Relaxed crystal structures

MnTcO3 (P-1), relaxed in r2SCAN+U:
{"group": "P-1", "cell": {"a": 4.998, "b": 5.053, "c": 5.704, "alpha": 65.39, "beta": 65.31, "gamma": 63.37}, "sites": [["Mn", "2i", 0.1364, 0.1474, 0.0813], ["Tc", "2i", 0.3537, 0.3539, 0.4798], ["O", "2i", 0.056, 0.4473, 0.2747], ["O", "2i", 0.2756, 0.9439, 0.7129], ["O", "2i", 0.4533, 0.7366, 0.2334]]}
